Relaxed crystal structures

ZrTe (I41md), relaxed in r2SCAN:
{"group": "I4_1md", "cell": {"a": 3.831, "c": 13.252}, "sites": [["Zr", "4a", 0, 0, 0], ["Te", "4a", 0, 0, 0.4168]]}

OsB (I41md), relaxed in r2SCAN:
{"group": "I4_1md", "cell": {"a": 2.861, "c": 10.132}, "sites": [["Os", "4a", 0, 0, 0], ["B", "4a", 0, 0, 0.4177]]}

VP (I41md), relaxed in r2SCAN:
{"group": "I4_1md", "cell": {"a": 3.154, "c": 10.592}, "sites": [["V", "4a", 0, 0, 0], ["P", "4a", 0, 0, 0.4178]]}

CrSi (I41md), relaxed in r2SCAN:
{"group": "I4_1md", "cell": {"a": 3.182, "c": 10.056}, "sites": [["Cr", "4a", 0, 0, 0], ["Si", "4a", 0, 0, 0.4294]]}

RhB (I41md), relaxed in r2SCAN:
{"group": "I4_1md", "cell": {"a": 2.822, "c": 10.294}, "sites": [["Rh", "4a", 0, 0, 0], ["B", "4a", 0, 0, 0.4127]]}

CsAu (I41md), relaxed in r2SCAN:
{"group": "I4_1md", "cell": {"a": 4.595, "c": 17.609}, "sites": [["Cs", "4a", 0, 0, 0], ["Au", "4a", 0, 0, 0.4091]]}

CsAg (I41md), relaxed in r2SCAN:
{"group": "I4_1md", "cell": {"a": 4.774, "c": 18.464}, "sites": [["Cs", "4a", 0, 0, 0], ["Ag", "4a", 0, 0, 0.4079]]}

HfTe (I41md), relaxed in r2SCAN:
{"group": "I4_1md", "cell": {"a": 3.791, "c": 13.076}, "sites": [["Hf", "4a", 0, 0, 0], ["Te", "4a", 0, 0, 0.4168]]}
